Relaxed structures from a DFT study of these cases:
- a 2-atom Ru cluster on bare monoclinic HfO2(-111)
- a single Ru adatom on bare monoclinic HfO2(-111)
- a 3-atom Ru cluster on bare monoclinic HfO2(-111)
- a 4-atom Ru cluster on bare monoclinic HfO2(-111)
- a 5-atom Ru cluster on bare monoclinic HfO2(-111)
- a 6-atom Ru cluster on bare monoclinic HfO2(-111)

They can include metastable forms and reference structures, such as a clean host or a free molecule. Learned potentials proposed many of the starting structures, and made any amorphous part.

A slab (Hf36O72Ru5, net moment 4 μB), relaxed in PBEsol with the first 36 atoms held:
113
Lattice="11.8704 0 0 -4.9449 11.0328 0 0 0 27.3" pbc="T T F"
O 7.924 3.174 2
O 2.319 6.852 2
O -3.286 10.529 2
O 10.59 0.416 2.448
O 4.985 4.093 2.448
O -0.62 7.771 2.448
O 4.385 0.5 2.553
O -1.22 4.177 2.553
O 5.045 7.855 2.553
O 8.164 0.628 2.949
Hf 9.442 2.306 2.904
O 2.559 4.306 2.949
Hf 3.837 5.984 2.904
O -3.046 7.983 2.949
Hf -1.768 9.662 2.904
O 1.771 1.988 3.136
O 8.036 5.665 3.136
O 2.431 9.343 3.136
Hf 3.79 2.556 3.16
Hf -1.815 6.234 3.16
Hf 4.451 9.911 3.16
Hf 6.25 0.095 3.445
Hf 0.579 0.316 3.425
Hf 0.645 3.772 3.445
Hf 6.844 3.994 3.425
Hf 6.91 7.45 3.445
Hf 1.239 7.671 3.425
O 5.826 2.098 3.943
O 0.221 5.776 3.943
O 6.486 9.454 3.943
O -0.571 2.208 4.154
O 5.695 5.886 4.154
O 0.09 9.564 4.154
O 8.513 3.06 4.492
O 2.908 6.738 4.492
O -2.697 10.416 4.492
O 3.732 2.882 5.136
O -1.861 6.572 5.137
O 4.373 10.247 5.102
O 6.619 0.189 5.487
O 1.039 3.86 5.505
O 7.291 7.493 5.498
O 0.229 0.281 5.717
O 6.505 3.949 5.726
O 0.894 7.613 5.732
Hf 5.478 2.019 6.023
Hf -0.119 5.705 6.033
Hf 6.143 9.376 6.038
O 4.225 0.426 6.246
O -1.387 4.11 6.173
O 4.882 7.766 6.234
Hf -0.281 2.241 6.276
Hf 5.982 5.916 6.287
Hf 0.386 9.599 6.283
Hf 8.548 3.54 6.472
Hf 2.93 7.218 6.502
Hf -2.681 10.857 6.497
O 9.646 1.704 6.593
O 4.02 5.354 6.553
O -1.536 9.016 6.562
Hf 8.367 0.085 6.712
Hf 2.773 3.769 6.745
Hf -2.829 7.462 6.75
O 2.404 9.198 7.044
O 1.78 1.82 7.053
O 8.047 5.517 7.068
O -3.949 9.27 7.165
O 7.223 1.938 7.27
O 1.624 5.606 7.305
O 5.092 10.282 7.511
O 4.541 2.926 7.637
O -1.071 6.547 7.667
O -0.194 2.826 8.284
O 5.967 6.176 8.339
O 0.373 10.011 8.33
O 8.849 3.593 8.614
O 3.239 7.279 8.662
O -2.386 10.869 8.651
O 2.433 3.662 8.84
O -3.159 7.374 8.842
O 3.054 11.021 8.836
O 0.079 0.183 9.148
Hf 1.504 1.706 9.249
O 6.158 8.739 9.184
Hf 7.59 2.016 9.31
Hf 7.745 5.412 9.256
Hf 2.019 5.665 9.353
Hf 2.03 9.145 9.374
Hf -3.769 9.361 9.388
Hf 5.067 10.633 9.535
Hf 4.493 3.242 9.603
Hf -1.12 6.872 9.639
O 6.534 3.797 9.734
O 0.89 7.432 9.66
O 5.696 1.471 9.811
Hf -1.183 3.423 9.858
Hf 5.054 7.177 9.853
Hf -0.558 10.827 9.917
O 0.151 5.077 9.975
O 9.439 1.651 10.178
O 3.88 5.268 10.233
O 3.309 1.714 10.287
O -2.304 5.321 10.309
O -1.599 8.872 10.333
O 3.924 9.038 10.482
O 0.24 2.243 10.825
O 6.728 6.339 10.825
O 1.002 9.976 10.806
Ru 0.208 0.202 11.445
Ru -2.991 9.541 11.828
Ru 5.501 9.447 11.943
Ru 7.167 7.924 11.956
Ru 7.217 10.136 13.523

A slab (Hf36O72Ru5, net moment 4 μB), relaxed in rev-vdW-DF2 with the first 36 atoms held:
113
Lattice="11.8704 0 0 -4.9449 11.0328 0 0 0 27.3" pbc="T T F"
O 7.924 3.174 2
O 2.319 6.852 2
O -3.286 10.529 2
O 10.59 0.416 2.448
O 4.985 4.093 2.448
O -0.62 7.771 2.448
O 4.385 0.5 2.553
O -1.22 4.177 2.553
O 5.045 7.855 2.553
O 8.164 0.628 2.949
Hf 9.442 2.306 2.904
O 2.559 4.306 2.949
Hf 3.837 5.984 2.904
O -3.046 7.983 2.949
Hf -1.768 9.662 2.904
O 1.771 1.988 3.136
O 8.036 5.665 3.136
O 2.431 9.343 3.136
Hf 3.79 2.556 3.16
Hf -1.815 6.234 3.16
Hf 4.451 9.911 3.16
Hf 6.25 0.095 3.445
Hf 0.579 0.316 3.425
Hf 0.645 3.772 3.445
Hf 6.844 3.994 3.425
Hf 6.91 7.45 3.445
Hf 1.239 7.671 3.425
O 5.826 2.098 3.943
O 0.221 5.776 3.943
O 6.486 9.454 3.943
O -0.571 2.208 4.154
O 5.695 5.886 4.154
O 0.09 9.564 4.154
O 8.513 3.06 4.492
O 2.908 6.738 4.492
O -2.697 10.416 4.492
O 4.371 10.251 5.117
O 3.728 2.881 5.151
O -1.866 6.577 5.152
O 6.625 0.19 5.502
O 1.043 3.862 5.518
O 7.296 7.496 5.512
O 0.225 0.278 5.739
O 6.501 3.946 5.746
O 0.889 7.611 5.753
Hf 5.479 2.021 6.045
Hf -0.12 5.707 6.054
Hf 6.144 9.38 6.059
O -1.392 4.109 6.19
O 4.222 0.426 6.271
Hf -0.281 2.242 6.299
Hf 5.98 5.915 6.309
O 4.88 7.766 6.254
Hf 0.386 9.6 6.309
Hf 8.544 3.535 6.494
Hf 2.927 7.212 6.522
Hf -2.685 10.851 6.522
O 9.646 1.698 6.615
O 4.017 5.347 6.567
O -1.539 9.01 6.585
Hf 8.368 0.074 6.744
Hf 2.771 3.759 6.774
Hf -2.834 7.453 6.783
O 1.778 1.816 7.085
O 8.044 5.515 7.097
O 2.405 9.194 7.073
O -3.959 9.267 7.214
O 7.217 1.93 7.31
O 1.615 5.598 7.344
O 5.097 10.267 7.559
O 4.546 2.917 7.682
O -1.076 6.529 7.711
O -0.205 2.823 8.323
O 5.952 6.159 8.378
O 0.371 10.008 8.373
O 8.848 3.59 8.649
O 3.243 7.269 8.692
O -2.382 10.868 8.694
O 2.434 3.655 8.885
O -3.165 7.368 8.895
O 3.057 11.013 8.886
O 0.076 0.178 9.205
Hf 1.497 1.707 9.303
Hf 7.737 5.408 9.312
O 6.165 8.728 9.264
Hf 7.589 2.009 9.363
Hf 2.013 5.657 9.406
Hf 2.031 9.139 9.43
Hf -3.76 9.357 9.457
Hf 5.069 10.616 9.603
Hf 4.489 3.233 9.664
Hf -1.125 6.865 9.696
O 0.887 7.429 9.71
O 6.531 3.791 9.807
O 5.692 1.456 9.855
Hf -1.19 3.418 9.919
Hf 5.043 7.16 9.911
O 0.148 5.071 10.035
Hf -0.562 10.817 9.976
O 9.433 1.647 10.257
O 3.869 5.265 10.313
O 3.298 1.708 10.37
O -2.318 5.313 10.386
O -1.603 8.864 10.391
O 3.913 9.013 10.547
O 0.25 2.261 10.886
O 6.72 6.332 10.888
O 1.009 9.973 10.875
Ru 0.205 0.205 11.543
Ru -2.993 9.525 11.935
Ru 7.16 7.904 12.068
Ru 5.487 9.444 12.058
Ru 7.218 10.164 13.649

A slab (Hf36O72Ru6, net moment 2 μB), relaxed in r2SCAN+rVV10 with the first 36 atoms held:
114
Lattice="11.8704 0 0 -4.9449 11.0328 0 0 0 27.3" pbc="T T F"
O 7.924 3.174 2
O 2.319 6.852 2
O -3.286 10.529 2
O 10.59 0.416 2.448
O 4.985 4.093 2.448
O -0.62 7.771 2.448
O 4.385 0.5 2.553
O -1.22 4.177 2.553
O 5.045 7.855 2.553
O 8.164 0.628 2.949
Hf 9.442 2.306 2.904
O 2.559 4.306 2.949
Hf 3.837 5.984 2.904
O -3.046 7.983 2.949
Hf -1.768 9.662 2.904
O 1.771 1.988 3.136
O 8.036 5.665 3.136
O 2.431 9.343 3.136
Hf 3.79 2.556 3.16
Hf -1.815 6.234 3.16
Hf 4.451 9.911 3.16
Hf 6.25 0.095 3.445
Hf 0.579 0.316 3.425
Hf 0.645 3.772 3.445
Hf 6.844 3.994 3.425
Hf 6.91 7.45 3.445
Hf 1.239 7.671 3.425
O 5.826 2.098 3.943
O 0.221 5.776 3.943
O 6.486 9.454 3.943
O -0.571 2.208 4.154
O 5.695 5.886 4.154
O 0.09 9.564 4.154
O 8.513 3.06 4.492
O 2.908 6.738 4.492
O -2.697 10.416 4.492
O 3.734 2.866 5.135
O -1.865 6.585 5.129
O 4.371 10.257 5.116
O 6.639 0.187 5.502
O 1.032 3.841 5.501
O 7.292 7.504 5.499
O 0.232 0.282 5.724
O 6.504 3.938 5.732
O 0.902 7.635 5.741
Hf 5.492 2.012 6.037
Hf -0.123 5.706 6.019
Hf 6.151 9.385 6.048
O 4.22 0.432 6.232
O -1.391 4.113 6.187
O 4.887 7.768 6.231
Hf -0.291 2.235 6.289
Hf 5.97 5.91 6.266
Hf 0.391 9.618 6.299
Hf 8.54 3.529 6.47
O 4.01 5.343 6.506
Hf 2.932 7.224 6.49
Hf -2.68 10.855 6.512
O 9.636 1.699 6.573
O -1.53 9.027 6.582
Hf 2.773 3.763 6.725
Hf -2.842 7.483 6.745
Hf 8.388 0.082 6.769
O 1.771 1.817 7.086
O 8.043 5.522 7.062
O 2.419 9.213 7.109
O -3.952 9.286 7.21
O 7.219 1.924 7.321
O 1.602 5.595 7.272
O 5.109 10.254 7.541
O 4.543 2.922 7.641
O -1.084 6.553 7.63
O -0.266 2.769 8.308
O 5.926 6.121 8.313
O 0.411 10.12 8.327
O 8.841 3.584 8.603
O 3.25 7.167 8.578
O -2.359 10.888 8.677
O 2.434 3.683 8.813
O -3.159 7.391 8.827
O 8.153 0.066 8.975
O 0.096 0.169 9.19
Hf 7.718 5.435 9.232
O 6.217 8.643 9.207
Hf 1.46 1.692 9.25
Hf 2.006 5.665 9.315
Hf 7.592 2.048 9.399
Hf 2.034 9.171 9.39
Hf -3.718 9.386 9.502
Hf 4.478 3.272 9.6
Hf -1.111 6.891 9.578
O 0.912 7.472 9.61
Hf 5.18 10.363 9.613
O 6.521 3.829 9.734
Hf -1.248 3.573 9.841
Hf 4.997 7.097 9.817
O 5.702 1.514 9.85
O 0.098 5.172 9.878
Hf -0.546 10.899 9.931
O -1.509 8.88 10.175
O 3.297 1.758 10.296
O 3.854 5.268 10.267
O -2.339 5.367 10.294
O 3.899 8.862 10.338
O 9.313 2.035 10.617
O 0.447 2.754 10.76
O 6.676 6.351 10.8
O 1.006 10.008 10.82
Ru 7.646 7.809 11.802
Ru -2.228 8.956 12.029
Ru 10.166 0.824 12.101
Ru 6.489 9.782 12.055
Ru -3.44 10.921 12.069
Ru 0.285 1.814 12.416

A slab (Hf36O72Ru6), relaxed in r2SCAN+rVV10 with the first 36 atoms held:
114
Lattice="11.8704 0 0 -4.9449 11.0328 0 0 0 27.3" pbc="T T F"
O 7.924 3.174 2
O 2.319 6.852 2
O -3.286 10.529 2
O 10.59 0.416 2.448
O 4.985 4.093 2.448
O -0.62 7.771 2.448
O 4.385 0.5 2.553
O -1.22 4.177 2.553
O 5.045 7.855 2.553
O 8.164 0.628 2.949
Hf 9.442 2.306 2.904
O 2.559 4.306 2.949
Hf 3.837 5.984 2.904
O -3.046 7.983 2.949
Hf -1.768 9.662 2.904
O 1.771 1.988 3.136
O 8.036 5.665 3.136
O 2.431 9.343 3.136
Hf 3.79 2.556 3.16
Hf -1.815 6.234 3.16
Hf 4.451 9.911 3.16
Hf 6.25 0.095 3.445
Hf 0.579 0.316 3.425
Hf 0.645 3.772 3.445
Hf 6.844 3.994 3.425
Hf 6.91 7.45 3.445
Hf 1.239 7.671 3.425
O 5.826 2.098 3.943
O 0.221 5.776 3.943
O 6.486 9.454 3.943
O -0.571 2.208 4.154
O 5.695 5.886 4.154
O 0.09 9.564 4.154
O 8.513 3.06 4.492
O 2.908 6.738 4.492
O -2.697 10.416 4.492
O 3.738 2.898 5.135
O -1.88 6.573 5.112
O 4.388 10.219 5.136
O 6.637 0.178 5.501
O 1.027 3.827 5.504
O 7.285 7.539 5.494
O 0.234 0.264 5.72
O 6.497 3.939 5.735
O 0.886 7.632 5.72
Hf 5.48 2.027 6.028
Hf 6.141 9.374 6.031
Hf -0.112 5.707 6.056
O 4.215 0.431 6.19
O -1.373 4.09 6.249
Hf -0.291 2.231 6.275
Hf 5.995 5.918 6.294
O 4.89 7.784 6.281
Hf 0.373 9.589 6.279
O 9.615 1.669 6.519
Hf 8.539 3.531 6.482
Hf 2.922 7.189 6.516
Hf -2.668 10.891 6.468
O 4.068 5.351 6.582
O -1.568 9.052 6.587
Hf 8.368 0.083 6.736
Hf -2.838 7.434 6.729
Hf 2.767 3.798 6.756
O 8.052 5.507 7.038
O 1.765 1.833 7.058
O 2.424 9.183 7.056
O 1.663 5.614 7.202
O 7.215 1.925 7.292
O -3.988 9.287 7.281
O -1.168 6.598 7.557
O 5.212 10.307 7.634
O 4.525 2.866 7.654
O -0.348 2.447 8.33
O 6.059 6.299 8.322
O 0.438 10.154 8.3
O 8.822 3.564 8.622
O -2.393 10.938 8.606
O 3.235 7.302 8.706
O 2.401 3.66 8.813
O 3.093 11.026 8.822
O -3.177 7.346 8.86
O 0.761 7.534 9.138
Hf 1.456 1.756 9.248
O -0.073 5.038 9.213
Hf 7.604 1.976 9.342
Hf 7.697 5.413 9.334
Hf 2.068 9.086 9.277
Hf -3.602 9.352 9.327
Hf 1.858 5.687 9.476
Hf 4.485 3.167 9.616
Hf -1.141 6.877 9.58
Hf 5.187 10.673 9.591
O 6.509 3.753 9.695
O 6.345 8.834 9.743
O 0.284 0.124 9.798
Hf -1.231 3.508 9.815
Hf 5.053 7.209 9.846
Hf -0.593 10.821 9.847
O 5.723 1.409 9.901
O 4.039 5.174 10.017
O 9.479 1.609 10.241
O -1.739 8.996 10.211
O 3.267 1.625 10.311
O -2.324 5.308 10.341
O 3.966 9.232 10.391
O 0.44 2.758 10.803
O 6.726 6.28 10.88
O 0.897 9.858 10.874
Ru 3.265 5.642 11.844
Ru 1.45 4.161 11.855
Ru 0.771 6.316 12.063
Ru 1.504 8.434 12.132
Ru 3.737 8.159 12.197
Ru 5.387 6.527 12.356

A slab (Hf36O72Ru6, net moment 2 μB), relaxed in r2SCAN+rVV10 with the first 36 atoms held:
114
Lattice="11.8704 0 0 -4.9449 11.0328 0 0 0 27.3" pbc="T T F"
O 7.924 3.174 2
O 2.319 6.852 2
O -3.286 10.529 2
O 10.59 0.416 2.448
O 4.985 4.093 2.448
O -0.62 7.771 2.448
O 4.385 0.5 2.553
O -1.22 4.177 2.553
O 5.045 7.855 2.553
O 8.164 0.628 2.949
Hf 9.442 2.306 2.904
O 2.559 4.306 2.949
Hf 3.837 5.984 2.904
O -3.046 7.983 2.949
Hf -1.768 9.662 2.904
O 1.771 1.988 3.136
O 8.036 5.665 3.136
O 2.431 9.343 3.136
Hf 3.79 2.556 3.16
Hf -1.815 6.234 3.16
Hf 4.451 9.911 3.16
Hf 6.25 0.095 3.445
Hf 0.579 0.316 3.425
Hf 0.645 3.772 3.445
Hf 6.844 3.994 3.425
Hf 6.91 7.45 3.445
Hf 1.239 7.671 3.425
O 5.826 2.098 3.943
O 0.221 5.776 3.943
O 6.486 9.454 3.943
O -0.571 2.208 4.154
O 5.695 5.886 4.154
O 0.09 9.564 4.154
O 8.513 3.06 4.492
O 2.908 6.738 4.492
O -2.697 10.416 4.492
O 3.729 2.905 5.13
O -1.858 6.585 5.121
O 4.399 10.251 5.128
O 6.635 0.181 5.497
O 1.038 3.846 5.504
O 7.296 7.543 5.497
O 0.23 0.273 5.724
O 6.493 3.949 5.737
O 0.882 7.619 5.735
Hf 5.465 2.032 6.037
Hf -0.09 5.695 6.041
Hf 6.141 9.38 6.028
O 4.21 0.418 6.169
O -1.386 4.103 6.183
O 4.875 7.79 6.215
Hf -0.288 2.247 6.269
Hf 5.984 5.931 6.298
Hf 0.377 9.593 6.273
Hf 8.539 3.541 6.473
Hf 2.923 7.202 6.52
Hf -2.668 10.905 6.487
O 9.639 1.676 6.58
O 4.058 5.361 6.614
O -1.561 9.029 6.609
Hf 8.362 0.085 6.725
Hf -2.833 7.434 6.718
Hf 2.783 3.778 6.776
O 8.051 5.515 7.027
O 2.421 9.193 7.034
O 1.738 1.838 7.077
O 7.215 1.931 7.275
O 1.636 5.609 7.273
O -3.991 9.297 7.271
O 4.492 2.823 7.636
O -1.142 6.498 7.622
O 5.179 10.263 7.635
O -0.278 2.72 8.301
O 6.08 6.415 8.299
O 0.427 10.116 8.285
O 8.814 3.58 8.601
O -2.384 10.951 8.607
O 3.284 7.354 8.695
O 8.032 0.019 8.808
O 2.462 3.66 8.847
O -3.167 7.388 8.817
Hf 1.437 1.805 9.307
Hf 7.582 2.002 9.315
Hf 7.691 5.454 9.286
O 0.795 7.506 9.327
Hf 2.058 9.128 9.319
Hf -3.6 9.388 9.305
Hf 2.043 5.731 9.483
O 0.227 0.185 9.636
Hf -1.153 6.921 9.571
Hf 5.146 10.691 9.582
Hf 4.516 3.18 9.682
O 6.519 3.791 9.659
Hf -1.274 3.509 9.827
O 0.059 5.147 9.84
O 6.347 8.914 9.811
O 5.693 1.435 9.871
Hf 5.083 7.279 9.899
Hf -0.53 10.756 9.9
O 4.168 5.253 9.953
O 9.468 1.651 10.213
O -1.744 8.963 10.216
O -2.344 5.352 10.291
O 3.907 9.293 10.449
O 3.174 1.455 10.49
O 0.3 2.676 10.825
O 6.8 6.38 10.829
O 0.975 9.873 10.801
Ru 1.391 4.301 11.637
Ru 3.309 2.869 12.043
Ru 3.975 5.064 11.976
Ru 2.196 6.562 12.168
Ru 3.759 8.22 12.233
Ru 5.563 6.582 12.414

A slab (Hf36O72Ru6, net moment 2 μB), relaxed in r2SCAN+rVV10 with the first 36 atoms held:
114
Lattice="11.8704 0 0 -4.9449 11.0328 0 0 0 27.3" pbc="T T F"
O 7.924 3.174 2
O 2.319 6.852 2
O -3.286 10.529 2
O 10.59 0.416 2.448
O 4.985 4.093 2.448
O -0.62 7.771 2.448
O 4.385 0.5 2.553
O -1.22 4.177 2.553
O 5.045 7.855 2.553
O 8.164 0.628 2.949
Hf 9.442 2.306 2.904
O 2.559 4.306 2.949
Hf 3.837 5.984 2.904
O -3.046 7.983 2.949
Hf -1.768 9.662 2.904
O 1.771 1.988 3.136
O 8.036 5.665 3.136
O 2.431 9.343 3.136
Hf 3.79 2.556 3.16
Hf -1.815 6.234 3.16
Hf 4.451 9.911 3.16
Hf 6.25 0.095 3.445
Hf 0.579 0.316 3.425
Hf 0.645 3.772 3.445
Hf 6.844 3.994 3.425
Hf 6.91 7.45 3.445
Hf 1.239 7.671 3.425
O 5.826 2.098 3.943
O 0.221 5.776 3.943
O 6.486 9.454 3.943
O -0.571 2.208 4.154
O 5.695 5.886 4.154
O 0.09 9.564 4.154
O 8.513 3.06 4.492
O 2.908 6.738 4.492
O -2.697 10.416 4.492
O 3.716 2.898 5.105
O -1.87 6.561 5.137
O 4.406 10.253 5.136
O 6.633 0.135 5.497
O 1.019 3.868 5.49
O 7.305 7.538 5.505
O 0.231 0.26 5.736
O 6.493 3.96 5.724
O 0.9 7.625 5.73
Hf 5.484 2.028 6.048
Hf -0.122 5.7 6.03
Hf 6.15 9.386 6.039
O 4.226 0.414 6.241
O -1.379 4.108 6.247
O 4.878 7.792 6.175
Hf -0.274 2.244 6.285
Hf 5.981 5.918 6.277
Hf 0.374 9.59 6.283
Hf 8.534 3.506 6.502
Hf 2.947 7.22 6.476
O -1.588 9.032 6.546
Hf -2.671 10.9 6.498
O 9.675 1.661 6.568
O 4.041 5.382 6.599
Hf 8.381 0.103 6.74
Hf 2.767 3.757 6.721
Hf -2.832 7.447 6.74
O 1.754 1.845 7.041
O 8.046 5.503 7.054
O 2.444 9.196 7.071
O 7.262 1.913 7.168
O 1.618 5.615 7.281
O -3.986 9.285 7.304
O 4.44 2.927 7.53
O -1.062 6.606 7.645
O 5.192 10.221 7.676
O -0.269 2.671 8.321
O 6.063 6.5 8.286
O 0.355 9.839 8.334
O 3.238 7.275 8.619
O -2.374 10.948 8.647
O 8.826 3.529 8.653
O 8.049 0.016 8.837
O -3.172 7.348 8.838
O 2.412 3.67 8.854
O 5.508 1.374 9.211
O 6.386 3.84 9.183
Hf 7.762 5.396 9.246
Hf 1.989 5.694 9.321
Hf 2.136 9.091 9.269
Hf 1.378 1.802 9.381
Hf 7.447 1.972 9.389
Hf -3.599 9.345 9.353
Hf 4.442 3.295 9.567
Hf -1.113 6.923 9.613
Hf 5.142 10.571 9.644
O 0.227 0.092 9.658
O 0.09 5.155 9.796
O 0.931 7.479 9.754
Hf -0.575 10.839 9.83
Hf -1.217 3.479 9.905
Hf 5.088 7.113 9.869
O 6.405 8.774 9.965
O 3.852 5.335 10.188
O -1.735 8.954 10.242
O 9.582 1.579 10.292
O -2.307 5.397 10.295
O 3.954 9.018 10.318
O 3.267 1.657 10.473
O 0.346 2.635 10.805
O 6.528 5.965 10.816
O 1.097 10.046 10.822
Ru 6.465 3.947 11.694
Ru 6.469 0.631 11.927
Ru 8.225 2.301 11.866
Ru 4.772 2.153 11.982
Ru 5.742 3.291 13.791
Ru 7.368 1.687 13.886

A slab (Hf36O72Ru6), relaxed in r2SCAN+rVV10 with the first 36 atoms held:
114
Lattice="11.8704 0 0 -4.9449 11.0328 0 0 0 27.3" pbc="T T F"
O 7.924 3.174 2
O 2.319 6.852 2
O -3.286 10.529 2
O 10.59 0.416 2.448
O 4.985 4.093 2.448
O -0.62 7.771 2.448
O 4.385 0.5 2.553
O -1.22 4.177 2.553
O 5.045 7.855 2.553
O 8.164 0.628 2.949
Hf 9.442 2.306 2.904
O 2.559 4.306 2.949
Hf 3.837 5.984 2.904
O -3.046 7.983 2.949
Hf -1.768 9.662 2.904
O 1.771 1.988 3.136
O 8.036 5.665 3.136
O 2.431 9.343 3.136
Hf 3.79 2.556 3.16
Hf -1.815 6.234 3.16
Hf 4.451 9.911 3.16
Hf 6.25 0.095 3.445
Hf 0.579 0.316 3.425
Hf 0.645 3.772 3.445
Hf 6.844 3.994 3.425
Hf 6.91 7.45 3.445
Hf 1.239 7.671 3.425
O 5.826 2.098 3.943
O 0.221 5.776 3.943
O 6.486 9.454 3.943
O -0.571 2.208 4.154
O 5.695 5.886 4.154
O 0.09 9.564 4.154
O 8.513 3.06 4.492
O 2.908 6.738 4.492
O -2.697 10.416 4.492
O 3.715 2.893 5.107
O -1.872 6.554 5.137
O 4.404 10.248 5.134
O 6.632 0.138 5.498
O 1.018 3.868 5.492
O 7.305 7.537 5.505
O 0.23 0.26 5.738
O 6.495 3.958 5.724
O 0.898 7.622 5.729
Hf 5.482 2.028 6.045
Hf -0.121 5.699 6.031
Hf 6.152 9.385 6.036
O 4.227 0.415 6.247
O 4.878 7.791 6.178
Hf -0.276 2.245 6.301
O -1.376 4.105 6.261
Hf 5.979 5.916 6.274
Hf 0.372 9.587 6.283
Hf 8.537 3.504 6.504
Hf 2.946 7.217 6.477
O -1.591 9.033 6.537
Hf -2.673 10.903 6.5
O 9.668 1.658 6.561
O 4.038 5.38 6.587
Hf 8.379 0.098 6.734
Hf 2.765 3.756 6.722
Hf -2.83 7.447 6.739
O 1.754 1.847 7.039
O 8.048 5.501 7.053
O 2.439 9.191 7.065
O 7.259 1.916 7.175
O 1.618 5.609 7.284
O -3.986 9.288 7.303
O 4.452 2.942 7.532
O -1.057 6.613 7.641
O 5.192 10.223 7.667
O -0.29 2.628 8.347
O 6.059 6.485 8.281
O 0.341 9.818 8.335
O 3.237 7.264 8.62
O 8.814 3.528 8.661
O -2.378 10.951 8.652
O -3.17 7.352 8.832
O 3.091 11.03 8.823
O 2.407 3.658 8.855
O 5.503 1.365 9.201
O 6.381 3.841 9.237
Hf 7.767 5.403 9.243
Hf 1.985 5.684 9.327
Hf 2.129 9.089 9.268
Hf 1.356 1.798 9.393
Hf 7.448 1.95 9.377
Hf -3.596 9.346 9.353
Hf 4.424 3.265 9.566
Hf -1.107 6.923 9.609
Hf 5.139 10.557 9.632
O 0.225 0.08 9.69
O 0.086 5.147 9.801
O 0.935 7.472 9.773
Hf -0.566 10.83 9.84
Hf 5.084 7.109 9.861
O 6.401 8.761 9.941
Hf -1.243 3.475 9.961
O 9.563 1.545 10.246
O 3.848 5.319 10.196
O -1.733 8.953 10.246
O -2.308 5.414 10.291
O 3.951 9.013 10.322
O 3.278 1.657 10.493
O 0.346 2.633 10.827
O 6.535 5.994 10.817
O 1.118 10.073 10.802
Ru 6.492 3.941 11.583
Ru 8.293 2.412 11.806
Ru 6.484 0.636 12.008
Ru 4.803 2.137 12.006
Ru 5.798 3.364 13.747
Ru 7.464 1.855 13.859

A slab (Hf36O72Ru6), relaxed in PBEsol with the first 36 atoms held:
114
Lattice="11.8704 0 0 -4.9449 11.0328 0 0 0 27.3" pbc="T T F"
O 7.924 3.174 2
O 2.319 6.852 2
O -3.286 10.529 2
O 10.59 0.416 2.448
O 4.985 4.093 2.448
O -0.62 7.771 2.448
O 4.385 0.5 2.553
O -1.22 4.177 2.553
O 5.045 7.855 2.553
O 8.164 0.628 2.949
Hf 9.442 2.306 2.904
O 2.559 4.306 2.949
Hf 3.837 5.984 2.904
O -3.046 7.983 2.949
Hf -1.768 9.662 2.904
O 1.771 1.988 3.136
O 8.036 5.665 3.136
O 2.431 9.343 3.136
Hf 3.79 2.556 3.16
Hf -1.815 6.234 3.16
Hf 4.451 9.911 3.16
Hf 6.25 0.095 3.445
Hf 0.579 0.316 3.425
Hf 0.645 3.772 3.445
Hf 6.844 3.994 3.425
Hf 6.91 7.45 3.445
Hf 1.239 7.671 3.425
O 5.826 2.098 3.943
O 0.221 5.776 3.943
O 6.486 9.454 3.943
O -0.571 2.208 4.154
O 5.695 5.886 4.154
O 0.09 9.564 4.154
O 8.513 3.06 4.492
O 2.908 6.738 4.492
O -2.697 10.416 4.492
O 3.737 2.894 5.134
O -1.882 6.572 5.112
O 4.387 10.218 5.135
O 6.634 0.18 5.499
O 1.024 3.829 5.502
O 7.283 7.539 5.492
O 0.235 0.263 5.717
O 6.499 3.938 5.731
O 0.886 7.631 5.715
Hf 5.478 2.023 6.022
Hf -0.114 5.703 6.049
Hf 6.138 9.369 6.025
O 4.213 0.427 6.192
O -1.378 4.089 6.242
Hf -0.289 2.233 6.272
Hf 5.997 5.92 6.293
O 4.887 7.781 6.28
Hf 0.376 9.59 6.277
O 9.618 1.669 6.528
Hf 8.535 3.528 6.481
Hf 2.916 7.187 6.515
Hf -2.672 10.888 6.466
O 4.069 5.352 6.584
O -1.568 9.053 6.591
Hf 8.368 0.083 6.739
Hf -2.837 7.436 6.731
Hf 2.768 3.803 6.756
O 8.047 5.506 7.04
O 1.761 1.832 7.056
O 2.42 9.183 7.051
O 1.66 5.612 7.198
O 7.217 1.922 7.288
O -3.987 9.284 7.277
O 4.525 2.866 7.646
O -1.169 6.594 7.553
O 5.207 10.297 7.63
O -0.343 2.467 8.325
O 6.056 6.299 8.322
O 0.438 10.153 8.301
O 8.818 3.568 8.625
O -2.397 10.941 8.604
O 3.232 7.306 8.707
O 2.408 3.661 8.807
O 3.091 11.021 8.822
O -3.18 7.345 8.859
O 0.753 7.534 9.129
Hf 1.458 1.756 9.238
O -0.075 5.038 9.21
Hf 7.605 1.976 9.335
Hf 7.692 5.41 9.331
Hf 2.059 9.084 9.281
Hf -3.599 9.356 9.32
Hf 1.854 5.695 9.477
Hf 4.481 3.159 9.608
Hf -1.144 6.872 9.574
Hf 5.185 10.673 9.584
O 6.505 3.749 9.69
O 0.281 0.127 9.782
Hf -1.231 3.51 9.813
Hf 5.05 7.22 9.843
O 6.351 8.838 9.76
Hf -0.596 10.82 9.842
O 5.722 1.412 9.901
O 4.031 5.172 10.032
O 9.479 1.607 10.229
O -1.742 8.998 10.203
O 3.269 1.621 10.301
O -2.324 5.308 10.338
O 3.971 9.242 10.405
O 0.436 2.743 10.806
O 6.719 6.268 10.889
O 0.883 9.869 10.887
Ru 1.45 4.159 11.809
Ru 3.275 5.614 11.844
Ru 0.789 6.306 12.031
Ru 3.737 8.115 12.146
Ru 1.526 8.423 12.07
Ru 5.38 6.516 12.346
